Relaxed structures from a DFT study of interstitial H in amorphous In-Zn oxide (In:Zn = 5:1)

They can include metastable forms and reference structures, such as a clean host or a free molecule. Learned potentials proposed many of the starting structures, and made any amorphous part.

A periodic cell (HIn60O102Zn12, charge +1), relaxed in r2SCAN:
175
Lattice="13.2563 0 0 0 13.2563 0 0 0 13.2563" pbc="T T T"
O 2.373 2.005 0.107
In 11.846 6.165 0.134
O 10.03 1.577 0.171
In 1.554 8.3 0.165
O 10.752 11.948 0.624
In 0.908 3.549 0.69
O 7.373 7.364 0.812
In 11.877 0.646 0.937
O 11.36 8.188 0.901
In 3.992 5.286 1.046
O 9.857 5.974 1.004
O 3.105 9.652 0.983
O 0.223 9.835 1.028
O 7.761 3.716 1.148
Zn 9.33 8.157 1.069
In 4.188 1.24 1.173
O 0.673 13.05 1.176
O 2.73 6.97 1.285
In 1.758 11.273 1.354
In 6.339 11.146 1.551
O 13.019 2.268 1.87
O 12.937 5.179 1.944
In 9.261 2.364 1.982
O 4.823 3.29 1.986
O 2.327 4.289 1.974
O 5.298 12.921 2.357
Zn 1.385 5.989 2.613
In 3.612 8.476 2.61
O 10.537 0.703 2.692
O 7.944 11.709 2.728
In 10.068 11.79 2.69
O 4.831 6.559 2.783
In 6.772 7.316 2.817
In 12.369 8.652 2.76
O 5.715 9.357 2.794
O 2.998 1.28 2.892
In 0.904 0.792 3.05
In 6.616 3.761 3.018
O 0.946 7.819 3.029
O 8.761 7.925 3.011
O 10.722 9.873 3.027
In 9.652 5.851 3.1
O 7.59 1.91 3.206
O 10.262 3.827 3.159
In 12.308 3.696 3.321
O 2.538 11.174 3.303
O 7.62 5.495 3.545
In 3.346 3.387 3.59
O 12.775 12.433 3.564
In 7.006 0.024 3.748
O 11.208 7.115 4.062
In 3.796 12.785 4.061
O 2.443 5.366 4.359
O 12.883 1.904 4.46
O 5.131 4.182 4.597
In 9.775 8.829 4.6
In 11.376 0.399 4.712
O 3.215 8.352 4.659
In 0.885 11.289 4.651
O 10.093 12.075 4.754
In 4.193 6.441 4.851
Zn 1.319 8.045 4.936
O 13.075 9.414 4.914
In 6.063 9.687 4.864
O 5.494 11.653 4.9
O 1.861 13.189 4.905
O 12.641 4.589 5.232
O 2.197 2.778 5.275
O 4.757 0.87 5.485
O 5.846 7.73 5.462
O 8.027 9.704 5.564
O 7.774 0.093 5.671
In 1.39 4.647 6.029
In 11.769 6.475 6.013
In 0.766 1.219 6.131
O 8.07 3.708 6.107
O 10.504 1.743 6.165
O 9.572 7.121 6.208
In 8.954 11.535 6.344
In 6.104 4.391 6.405
O 0.76 6.702 6.387
Zn 11.608 3.359 6.467
O 10.381 9.792 6.484
O 12.576 12.923 6.593
In 3.564 2.072 6.689
O 1.244 10.824 6.681
In 5.889 12.802 6.741
In 8.46 1.813 6.794
O 4.275 5.865 6.895
In 12.428 9.989 6.864
In 8.966 5.315 7.171
O 11.019 4.962 7.395
O 12.935 2.415 7.503
O 7.003 5.871 7.543
In 8.814 8.595 7.51
In 5.579 7.412 7.626
O 4.974 3.18 7.655
O 12.131 7.948 7.704
O 7.278 11.512 7.711
O 2.211 0.899 7.76
O 2.171 3.83 7.828
In 2.844 10.326 7.853
O 4.469 11.755 7.946
In 11.3 0.734 8.016
O 6.898 0.968 8.013
O 9.955 12.171 8.162
Zn 0.539 12.336 8.207
H 11.4 8.141 8.339
O 4.307 8.923 8.423
In 0.78 7.072 8.463
O 7.022 8.65 8.482
O 9.475 1.498 8.71
In 3.761 4.851 8.734
O 12.529 10.827 8.769
O 1.575 8.887 8.997
In 1.104 2.156 9.079
O 7.556 3.566 9.093
In 6.084 10.433 9.115
O 9.196 6.092 9.167
O 9.939 8.892 9.258
O 1.956 11.567 9.337
In 8.236 12.941 9.278
O 12.894 0.508 9.383
In 5.93 2.277 9.355
O 13.041 5.73 9.606
In 11.056 5.343 9.743
O 5.248 6.155 9.651
O 2.451 6.318 9.712
In 10.645 10.783 9.728
In 3.664 12.689 9.775
In 7.276 5.525 9.915
O 5.408 0.446 10.221
In 3.34 8.215 10.195
O 4.534 3.565 10.287
O 7.735 11.139 10.338
O 10.939 3.372 10.375
In 8.99 2.737 10.451
In 0.599 10.244 10.479
O 4.561 10.841 10.543
O 2.485 0.944 10.673
O 1.176 3.309 10.755
O 10.399 12.467 10.955
O 8.065 0.944 11.091
In 9.517 7.948 11.065
Zn 12.243 13.03 11.059
O 11.866 9.669 11.171
In 1.102 5.411 11.253
O 7.655 7.004 11.445
Zn 12.402 2.871 11.463
Zn 4.593 5.798 11.509
In 3.207 2.764 11.602
O 10.707 6.362 11.582
O 2.185 9.357 11.65
O 7.832 4.113 11.651
O 0.301 11.818 11.845
Zn 6.304 0.307 11.922
O 4.494 7.83 11.884
Zn 7.71 10.557 12.151
O 12.761 1.208 12.326
O 2.954 4.846 12.333
In 1.508 0.203 12.438
O 0.373 6.965 12.47
In 4.008 10.351 12.456
O 12.861 4.385 12.584
Zn 6.274 7.958 12.592
In 9.257 13.103 12.583
O 5.273 1.796 12.747
O 9.259 9.402 12.656
Zn 6.423 3.322 12.956
O 5.674 5.196 13.045
O 6.035 9.961 13.104
O 7.346 12.356 13.113
In 8.087 5.543 13.185
In 11.602 10.095 13.153
O 3.2 12.276 13.246

A periodic cell (HIn60O102Zn12, charge +1), relaxed in HSE06:
175
Lattice="13.2563 0 0 0 13.2563 0 0 0 13.2563" pbc="T T T"
O 2.393 2.005 0.104
In 11.859 6.18 0.127
O 10.039 1.549 0.192
In 1.559 8.288 0.193
O 10.778 11.929 0.64
In 0.913 3.553 0.708
O 7.388 7.332 0.786
O 11.368 8.228 0.89
In 11.894 0.634 0.952
In 3.985 5.28 1.042
O 9.889 5.987 0.994
Zn 9.342 8.176 1.043
O 3.115 9.622 1.004
O 0.248 9.836 1.029
In 4.228 1.344 1.212
O 7.788 3.747 1.163
O 0.689 13.039 1.189
O 2.743 6.961 1.306
In 1.781 11.261 1.355
In 6.356 11.166 1.541
O 13.041 2.256 1.872
O 12.951 5.145 1.94
In 9.274 2.363 1.976
O 4.845 3.33 2.021
O 2.348 4.277 1.976
O 5.318 12.937 2.363
Zn 1.388 5.978 2.618
In 3.685 8.447 2.588
O 10.552 0.695 2.686
O 7.95 11.732 2.714
In 10.068 11.787 2.693
O 4.87 6.561 2.794
In 6.804 7.311 2.779
In 12.349 8.674 2.758
O 5.757 9.348 2.795
O 3.021 1.306 2.898
In 0.927 0.79 3.05
In 6.647 3.781 3.034
O 0.869 7.78 3.024
O 8.775 7.934 2.988
O 10.278 3.832 3.129
In 9.669 5.854 3.076
O 10.729 9.885 3.079
O 7.599 1.921 3.186
In 12.314 3.685 3.315
O 2.534 11.229 3.3
O 7.653 5.511 3.539
In 3.365 3.42 3.615
O 12.8 12.453 3.588
In 7.026 0.039 3.736
O 11.18 7.107 4.084
In 3.812 12.796 4.051
O 12.886 1.909 4.448
O 2.472 5.369 4.368
O 5.168 4.186 4.611
O 3.205 8.33 4.599
In 9.764 8.812 4.609
In 11.384 0.404 4.701
In 0.911 11.322 4.669
O 10.067 12.118 4.744
In 4.21 6.458 4.862
Zn 1.313 8.049 4.904
O 13.107 9.452 4.919
In 6.081 9.69 4.859
O 5.479 11.634 4.908
O 1.878 13.225 4.907
O 12.653 4.59 5.216
O 2.212 2.796 5.28
O 4.75 0.841 5.502
O 5.806 7.771 5.512
O 8.039 9.715 5.548
O 7.753 0.109 5.663
In 1.391 4.659 6.018
In 11.773 6.467 6.008
In 0.745 1.234 6.116
O 10.488 1.736 6.15
O 8.055 3.71 6.164
O 9.554 7.16 6.241
In 8.963 11.55 6.333
Zn 11.589 3.366 6.447
In 6.088 4.381 6.443
O 0.754 6.701 6.389
O 10.385 9.816 6.478
O 12.573 12.937 6.583
In 3.548 2.035 6.671
O 1.268 10.843 6.69
In 5.89 12.78 6.736
In 8.45 1.806 6.797
O 4.287 5.856 6.899
In 12.435 9.997 6.85
In 8.956 5.35 7.166
O 11.002 4.979 7.357
O 12.903 2.414 7.485
In 8.799 8.651 7.504
O 4.934 3.153 7.643
O 6.993 5.864 7.561
In 5.573 7.406 7.646
O 2.165 0.932 7.746
O 12.133 7.958 7.675
O 7.288 11.5 7.683
O 2.121 3.874 7.828
In 2.846 10.335 7.879
In 11.289 0.73 7.992
O 6.887 0.946 8.02
O 4.481 11.752 7.98
O 9.948 12.17 8.168
Zn 0.546 12.347 8.209
H 11.403 8.138 8.304
O 4.279 8.902 8.428
In 0.771 7.075 8.457
O 7.005 8.674 8.46
O 9.47 1.5 8.692
In 3.734 4.843 8.726
O 12.539 10.822 8.752
In 1.061 2.18 9.044
O 1.561 8.884 9.001
O 7.485 3.531 9.141
In 6.068 10.445 9.101
O 9.189 6.017 9.181
In 5.875 2.247 9.345
O 9.912 8.903 9.264
O 1.962 11.568 9.35
In 8.231 12.934 9.267
O 12.871 0.52 9.363
O 13.013 5.774 9.623
O 5.237 6.109 9.655
O 2.433 6.319 9.712
In 10.675 10.773 9.717
In 11.048 5.333 9.769
In 3.672 12.656 9.845
In 7.263 5.497 9.922
In 3.318 8.208 10.194
O 5.391 0.448 10.257
O 4.459 3.52 10.258
O 7.67 11.173 10.326
In 8.966 2.729 10.43
O 10.908 3.376 10.406
In 0.611 10.244 10.481
O 4.549 10.803 10.55
O 2.467 0.915 10.692
O 1.135 3.306 10.723
O 10.415 12.421 10.971
Zn 12.253 13.036 11.047
O 8.106 0.923 11.085
In 9.505 7.947 11.059
In 1.08 5.413 11.249
O 11.887 9.67 11.164
O 7.659 6.986 11.424
Zn 12.377 2.864 11.495
Zn 4.559 5.791 11.505
In 3.122 2.766 11.569
O 10.709 6.383 11.584
O 7.854 4.117 11.664
O 2.17 9.32 11.66
O 0.289 11.81 11.842
Zn 6.344 0.317 11.936
O 4.496 7.833 11.863
Zn 7.697 10.559 12.13
O 12.759 1.192 12.34
O 2.915 4.838 12.323
In 1.51 0.179 12.456
O 0.388 6.947 12.507
In 3.999 10.299 12.457
O 12.876 4.382 12.592
Zn 6.283 7.941 12.572
O 9.23 9.385 12.621
In 9.288 13.092 12.579
O 5.353 1.777 12.815
Zn 6.442 3.347 12.969
O 5.638 5.191 13.039
O 6.025 9.967 13.122
In 11.664 10.12 13.133
O 7.394 12.339 13.113
In 8.134 5.539 13.172
O 3.15 12.183 13.191

A periodic cell (HIn60O102Zn12, charge -1), relaxed in r2SCAN:
175
Lattice="13.2563 0 0 0 13.2563 0 0 0 13.2563" pbc="T T T"
O 10.006 1.565 0.131
O 2.356 2.055 0.087
O 3.195 12.416 0.05
In 11.872 6.166 0.164
In 1.556 8.362 0.163
O 10.744 11.976 0.642
In 0.959 3.635 0.697
O 7.337 7.332 0.847
In 11.861 0.67 0.904
O 11.359 8.168 0.931
O 9.838 5.959 1.018
O 3.125 9.746 0.96
In 4.15 1.187 1.135
O 7.749 3.663 1.133
In 3.978 5.303 1.079
O 0.216 9.845 1.078
O 0.637 13.09 1.129
Zn 9.311 8.177 1.2
O 2.659 7.003 1.306
In 1.726 11.318 1.358
In 6.366 11.138 1.52
O 13.013 2.317 1.824
O 4.772 3.295 1.906
O 12.942 5.221 1.946
In 9.236 2.317 1.961
O 2.296 4.363 2.095
O 5.276 12.9 2.315
In 3.774 8.438 2.432
O 7.985 11.79 2.612
O 10.519 0.717 2.686
O 5.796 9.325 2.699
Zn 1.378 6.021 2.782
O 4.755 6.509 2.827
In 6.694 7.192 2.841
In 12.298 8.613 2.848
In 10.091 11.778 2.75
O 2.988 1.308 2.874
In 0.897 0.852 3.009
In 6.568 3.631 2.986
O 10.55 9.782 2.972
O 10.238 3.781 3.137
In 9.572 5.776 3.107
O 8.664 7.791 3.059
O 7.581 1.816 3.162
In 12.292 3.723 3.296
O 0.853 7.768 3.283
O 2.42 11.325 3.287
O 12.714 12.528 3.484
In 3.372 3.433 3.628
O 7.537 5.374 3.582
In 6.966 13.21 3.749
O 11.098 7.088 4.019
In 3.765 12.814 4.047
O 3.348 8.83 4.385
O 12.904 1.958 4.456
O 5.192 3.717 4.612
O 2.407 5.409 4.595
In 9.611 8.751 4.639
In 11.371 0.454 4.691
In 0.77 11.421 4.662
O 12.927 9.617 4.785
In 5.885 9.678 4.801
O 5.489 11.689 4.802
O 10.179 12.04 4.836
O 1.829 13.234 4.875
Zn 1.388 8.544 4.967
O 12.569 4.629 5.198
O 7.912 9.842 5.246
O 2.285 2.727 5.297
In 3.68 6.94 5.29
O 4.731 0.805 5.537
O 5.631 7.82 5.616
O 7.784 0.027 5.655
O 8.041 3.633 6.046
In 11.605 6.383 5.957
In 0.845 1.225 6.139
O 10.536 1.732 6.21
In 1.336 4.373 6.186
In 6.085 4.525 6.241
O 9.496 6.941 6.198
In 8.889 11.389 6.322
Zn 11.655 3.315 6.502
O 10.233 9.601 6.571
O 12.604 13.013 6.552
In 8.44 1.755 6.741
O 2.232 8.014 6.662
O 1.141 10.805 6.659
In 5.862 12.735 6.729
In 3.697 2.115 6.757
O 4.372 5.82 6.937
In 12.341 9.804 6.854
H 0.71 5.71 7.105
In 8.938 5.083 7.247
O 12.499 7.761 7.179
O 0.05 2.743 7.33
O 10.994 4.859 7.468
O 7.057 5.876 7.481
O 5.179 3.235 7.652
In 5.645 7.409 7.748
O 7.251 11.506 7.721
O 2.334 0.798 7.766
In 9.022 8.204 7.822
In 2.749 10.006 7.756
O 4.438 11.571 7.837
O 2.484 3.598 7.929
In 11.216 0.551 7.985
O 6.919 0.947 7.99
O 9.925 12.086 8.138
Zn 0.556 12.237 8.105
In 0.967 7.105 8.257
O 7.119 8.672 8.451
O 9.483 1.448 8.709
O 4.381 8.896 8.656
O 12.485 10.78 8.722
In 3.913 4.831 8.768
In 1.227 2.114 9.065
O 7.767 3.64 9.053
O 9.244 6.253 9.096
In 6.056 10.403 9.109
O 12.892 0.562 9.249
O 1.541 8.833 9.217
O 1.961 11.474 9.236
In 8.213 12.916 9.246
In 6.072 2.343 9.332
O 9.85 8.966 9.525
In 3.609 12.707 9.541
O 13.094 5.96 9.616
In 11.139 5.463 9.702
O 5.389 6.144 9.683
O 2.563 6.255 9.724
In 10.662 10.795 9.775
In 7.386 5.55 9.971
O 5.313 0.549 10.099
O 10.983 3.471 10.347
In 3.306 8.174 10.327
O 7.706 11.164 10.346
O 4.689 3.611 10.387
In 9.085 2.72 10.469
In 0.602 10.265 10.486
O 2.482 0.957 10.634
O 4.648 11.076 10.596
O 1.186 3.345 10.707
O 10.403 12.538 10.923
O 8.019 0.973 11.046
Zn 12.26 13.107 10.979
In 1.121 5.466 11.212
In 9.584 7.99 11.291
O 11.883 9.748 11.267
Zn 12.474 2.942 11.405
Zn 4.633 5.709 11.515
O 7.705 7.015 11.508
In 3.251 2.762 11.579
O 7.857 4.1 11.647
O 10.729 6.339 11.609
O 2.238 9.469 11.713
Zn 6.216 0.267 11.788
O 0.335 11.909 11.754
O 4.467 7.683 11.967
Zn 7.678 10.553 12.136
O 12.735 1.255 12.274
In 1.493 0.273 12.416
O 2.931 4.809 12.392
In 3.996 10.548 12.449
O 0.397 7.002 12.481
O 12.905 4.426 12.575
Zn 6.241 7.939 12.635
In 9.211 13.095 12.56
O 5.244 1.759 12.709
O 9.236 9.457 12.808
Zn 6.392 3.286 12.943
O 7.286 12.371 13.042
O 5.69 5.163 13.079
O 6.002 9.953 13.068
In 8.059 5.518 13.219
In 11.574 10.105 13.25

A periodic cell (HIn60O102Zn12, charge -1), relaxed in HSE06:
175
Lattice="13.2563 0 0 0 13.2563 0 0 0 13.2563" pbc="T T T"
O 3.171 12.357 0.037
O 2.372 2.057 0.083
In 11.885 6.175 0.143
O 10.025 1.537 0.158
In 1.554 8.353 0.17
In 0.958 3.637 0.714
O 10.77 11.951 0.661
O 7.379 7.322 0.793
In 11.881 0.655 0.925
O 11.371 8.188 0.929
O 9.864 5.965 0.984
O 3.134 9.715 0.979
O 7.773 3.678 1.132
In 3.969 5.302 1.057
O 0.241 9.843 1.076
O 0.651 13.078 1.144
In 4.183 1.264 1.17
Zn 9.325 8.182 1.16
O 2.623 6.993 1.328
In 1.751 11.307 1.371
In 6.373 11.152 1.53
O 13.032 2.307 1.83
O 4.789 3.316 1.928
O 12.947 5.189 1.927
In 9.246 2.315 1.959
O 2.314 4.354 2.095
O 5.292 12.914 2.325
In 3.806 8.4 2.422
O 7.979 11.788 2.634
O 10.523 0.707 2.686
O 4.818 6.514 2.695
O 5.812 9.322 2.721
Zn 1.379 6.016 2.777
In 6.731 7.197 2.764
In 10.083 11.778 2.755
O 3.004 1.325 2.879
In 12.273 8.623 2.856
In 0.915 0.856 3.01
In 6.593 3.656 2.982
O 8.677 7.815 3.024
O 10.563 9.8 3.016
O 7.582 1.827 3.137
O 10.25 3.791 3.101
In 9.589 5.785 3.062
In 12.293 3.722 3.289
O 0.731 7.689 3.35
O 2.426 11.359 3.298
O 7.573 5.397 3.531
O 12.732 12.554 3.506
In 3.393 3.476 3.653
In 6.981 13.227 3.748
O 11.059 7.078 4.028
In 3.773 12.832 4.049
O 3.262 8.752 4.33
O 12.89 1.97 4.442
O 5.227 3.751 4.601
O 2.443 5.412 4.613
In 9.608 8.742 4.637
In 11.369 0.461 4.684
In 0.788 11.453 4.676
In 5.933 9.692 4.803
O 12.937 9.666 4.79
O 5.488 11.688 4.811
O 10.147 12.078 4.829
O 1.832 0.013 4.871
Zn 1.349 8.544 4.96
O 12.57 4.642 5.184
O 2.286 2.746 5.291
O 7.936 9.831 5.261
In 3.627 6.977 5.385
O 4.7 0.788 5.574
O 7.763 0.052 5.657
O 5.534 7.914 5.696
In 11.612 6.392 5.946
In 0.809 1.248 6.114
O 8.03 3.63 6.092
O 10.527 1.726 6.211
In 1.328 4.377 6.183
O 9.499 6.989 6.217
In 6.059 4.479 6.288
In 8.898 11.396 6.319
Zn 11.639 3.324 6.487
O 12.595 13.028 6.542
O 10.246 9.621 6.566
O 2.207 8.043 6.686
O 1.168 10.827 6.661
In 5.862 12.73 6.733
In 8.433 1.753 6.766
In 3.638 2.082 6.768
In 12.352 9.818 6.844
O 4.373 5.813 6.965
H 0.736 5.744 7.077
O 12.511 7.773 7.148
In 8.931 5.14 7.199
O 0.04 2.767 7.309
O 10.971 4.877 7.434
O 7.041 5.866 7.46
O 2.244 0.802 7.744
O 5.131 3.186 7.651
O 7.256 11.492 7.695
In 5.649 7.4 7.778
In 9.022 8.251 7.822
In 2.747 10.01 7.776
O 2.462 3.595 7.928
O 4.454 11.585 7.88
In 11.204 0.531 7.969
O 6.914 0.924 8.009
Zn 0.59 12.262 8.097
O 9.92 12.078 8.152
In 0.944 7.12 8.269
O 7.119 8.671 8.457
O 9.479 1.434 8.699
O 4.372 8.888 8.664
O 12.505 10.787 8.703
In 3.884 4.82 8.772
In 1.189 2.116 9.046
O 7.693 3.596 9.083
O 9.232 6.227 9.086
In 6.046 10.404 9.095
O 12.863 0.578 9.236
O 1.539 8.834 9.229
O 1.98 11.473 9.243
In 8.207 12.899 9.244
In 6.021 2.309 9.331
O 9.855 8.977 9.529
O 13.076 5.95 9.6
In 3.633 12.665 9.623
In 11.124 5.451 9.694
O 5.393 6.098 9.675
O 2.553 6.257 9.733
In 10.71 10.785 9.772
In 7.386 5.516 9.964
O 5.32 0.529 10.143
In 3.298 8.174 10.327
O 7.645 11.182 10.339
In 9.062 2.707 10.441
O 10.951 3.476 10.364
O 4.631 3.575 10.373
In 0.63 10.279 10.492
O 2.473 0.944 10.637
O 4.634 11.018 10.615
O 1.162 3.34 10.683
O 10.431 12.495 10.942
Zn 12.279 13.115 10.978
O 8.068 0.946 11.052
In 1.1 5.464 11.201
In 9.565 7.974 11.267
O 11.929 9.765 11.264
Zn 12.444 2.937 11.431
Zn 4.618 5.699 11.503
O 7.709 6.992 11.475
In 3.176 2.774 11.552
O 7.88 4.1 11.646
O 10.75 6.363 11.586
O 2.238 9.443 11.726
O 0.36 11.923 11.738
Zn 6.269 0.277 11.823
O 4.475 7.678 11.945
Zn 7.675 10.557 12.128
O 12.739 1.248 12.293
In 1.508 0.261 12.438
O 2.905 4.809 12.382
O 0.404 6.994 12.484
In 3.993 10.514 12.47
O 12.922 4.424 12.575
Zn 6.251 7.925 12.603
In 9.253 13.085 12.56
O 5.305 1.736 12.764
O 9.24 9.443 12.763
Zn 6.404 3.299 12.951
O 5.674 5.154 13.061
O 6.003 9.962 13.096
O 7.35 12.353 13.059
In 8.088 5.506 13.198
In 11.611 10.107 13.238

A periodic cell (HIn60O102Zn12, charge +1), relaxed in r2SCAN:
175
Lattice="13.2563 0 0 0 13.2563 0 0 0 13.2563" pbc="T T T"
O 3.261 12.319 0.007
O 2.41 1.914 0.132
In 11.885 6.127 0.116
In 1.556 8.308 0.088
O 10.064 1.581 0.203
In 1.09 3.635 0.718
O 10.824 11.953 0.669
O 7.388 7.273 0.847
In 11.905 0.685 0.944
O 11.366 8.161 0.908
O 3.135 9.647 0.894
O 9.912 5.89 0.967
O 0.248 9.808 0.975
In 4.176 0.968 1.055
O 7.742 3.675 1.083
In 3.917 5.223 1.094
Zn 9.329 8.135 1.105
O 0.635 13.002 1.154
In 1.776 11.245 1.282
O 2.608 6.98 1.355
In 6.508 11.082 1.537
O 13.128 2.3 1.872
O 4.832 3.14 1.935
In 9.293 2.39 1.982
O 13.011 5.331 1.999
O 2.325 4.321 2.296
O 5.357 12.822 2.349
In 3.75 8.438 2.441
O 4.878 6.467 2.643
O 5.774 9.322 2.632
O 8.115 11.866 2.602
O 10.54 0.659 2.734
O 2.998 1.102 2.849
Zn 1.358 6.188 2.786
In 12.292 8.522 2.805
In 10.215 11.729 2.791
In 6.593 3.738 2.929
In 6.824 7.252 2.904
In 0.898 0.703 3.037
O 8.829 7.782 2.971
O 10.389 3.777 3.144
In 9.714 5.776 3.082
O 7.651 1.955 3.218
O 10.694 9.789 3.16
O 2.495 11.218 3.22
In 12.458 3.756 3.306
O 0.936 8.119 3.37
In 3.436 3.097 3.548
O 7.674 5.382 3.51
In 7.029 0.063 3.616
O 12.754 12.382 3.626
O 11.231 7.053 4.056
In 3.789 12.715 4.079
O 12.932 1.882 4.468
O 5.065 4.177 4.537
O 3.698 8.48 4.512
O 2.313 5.949 4.574
In 0.934 11.18 4.647
In 11.366 0.469 4.681
In 4.341 6.366 4.749
In 9.551 8.703 4.67
In 5.726 9.556 4.761
O 7.787 9.904 4.877
O 5.323 11.578 4.988
O 1.847 13.094 4.976
Zn 1.789 8.033 5.142
O 10.29 11.974 5.055
O 12.718 4.609 5.249
O 6.113 7.509 5.206
O 2.217 2.917 5.258
O 12.589 9.822 5.307
O 4.694 0.952 5.452
O 7.713 0.037 5.56
H 13.201 9.338 5.889
O 8.023 3.573 5.991
In 0.834 1.235 6.12
In 1.432 4.854 6.109
In 11.708 6.481 6.052
O 9.475 6.966 6.081
O 1.799 9.87 6.071
In 8.556 11.342 6.138
O 10.527 1.717 6.166
In 6.099 4.329 6.328
Zn 11.695 3.331 6.384
O 0.625 6.878 6.491
O 9.907 9.681 6.572
In 8.454 1.719 6.725
In 3.555 2.19 6.709
In 11.512 11.018 6.702
In 5.798 12.847 6.71
O 12.676 12.862 6.681
O 4.326 5.914 6.859
In 8.944 5.149 7.059
O 10.953 4.797 7.364
O 12.945 2.356 7.501
O 7.034 5.739 7.476
In 5.759 7.381 7.522
O 4.997 3.229 7.687
In 2.913 10.231 7.717
O 7.242 11.601 7.71
O 2.24 0.958 7.753
O 2.226 3.893 7.826
O 6.877 0.996 7.945
O 11.493 7.545 7.925
In 9.277 8.144 7.919
O 4.452 11.734 7.902
In 11.317 0.836 8.057
O 10.126 12.119 8.098
O 7.19 8.701 8.158
O 4.414 8.87 8.38
Zn 0.452 12.363 8.373
In 0.211 7.502 8.455
O 12.549 10.698 8.606
O 9.445 1.435 8.687
In 3.837 4.921 8.743
O 9.201 6.195 9.042
O 1.641 8.811 9.027
In 6.133 10.341 9.036
In 1.137 2.183 9.086
O 7.644 3.567 9.063
O 1.962 11.511 9.129
In 8.263 12.91 9.231
O 12.871 0.541 9.437
In 5.976 2.314 9.356
O 13.199 5.772 9.531
In 11.149 5.454 9.554
O 5.412 6.207 9.579
O 9.512 9.188 9.688
In 3.678 12.657 9.708
In 10.774 10.763 9.776
In 7.362 5.522 9.911
O 5.395 0.48 10.154
O 2.85 6.157 10.238
In 3.402 8.208 10.16
O 10.976 3.45 10.294
O 4.555 3.604 10.329
In 9.046 2.743 10.44
In 0.689 10.236 10.445
O 7.519 11.292 10.36
O 4.526 10.798 10.464
O 2.5 0.912 10.636
O 1.18 3.29 10.765
O 10.392 12.433 10.99
O 8.12 0.95 11.075
Zn 12.211 13.044 11.113
O 11.986 9.662 11.191
In 1.112 5.395 11.255
In 9.616 7.948 11.283
Zn 4.601 5.88 11.423
Zn 12.383 2.925 11.481
O 10.81 6.33 11.497
O 7.742 6.965 11.495
In 3.243 2.728 11.63
O 7.821 4.099 11.626
O 2.237 9.367 11.615
O 0.381 11.856 11.732
Zn 6.344 0.263 11.823
O 4.58 7.929 11.885
Zn 7.781 10.567 12.083
O 12.747 1.227 12.319
In 1.505 0.229 12.42
O 0.364 6.974 12.424
In 4.121 10.293 12.409
Zn 6.345 7.936 12.628
In 9.268 13.106 12.629
O 5.275 1.726 12.696
O 12.878 4.359 12.658
O 2.647 4.588 12.692
O 9.306 9.459 12.786
Zn 6.353 3.31 12.9
O 5.507 5.141 12.965
O 6.145 9.947 13.061
O 7.366 12.361 13.09
In 8.116 5.49 13.188
In 11.626 10.092 13.181
